Relaxed surfaces of Tl2NiMn2O6 (R-3)

Miller indices refer to the conventional cell with roughly a = 5.0 Å, c = 25.2 Å. A slab's termination, or an adsorbate's site, needn't be the most stable one. Unless it was free, the lattice is the bulk crystal's, which may come from another functional.

A (0001) slab (4 Mn, 2 Ni, 12 O and 4 Tl atoms, net moment 8 μB), relaxed in r2SCAN:
22
Lattice="4.9809 0 0 -2.4904 4.3135 0 0 0 28.3948" pbc="T T F"
Tl 0 0 7.2
O 3.22 0 9.037
O 0.88 1.525 9.037
O -1.61 2.789 9.037
Ni 0 0 10.052
Mn 2.49 1.438 10.052
Mn 0 2.876 10.052
O 1.761 0 11.067
O -0.88 1.525 11.067
O 1.61 2.789 11.067
Tl 0 0 12.904
Tl 0 2.876 15.491
O 3.371 0.087 17.328
O 0.88 1.351 17.328
O 3.22 2.876 17.328
Mn 0 0 18.343
Mn 2.49 1.438 18.343
Ni 0 2.876 18.343
O 1.61 0.087 19.358
O 4.101 1.351 19.358
O 1.761 2.876 19.358
Tl 0 2.876 21.195
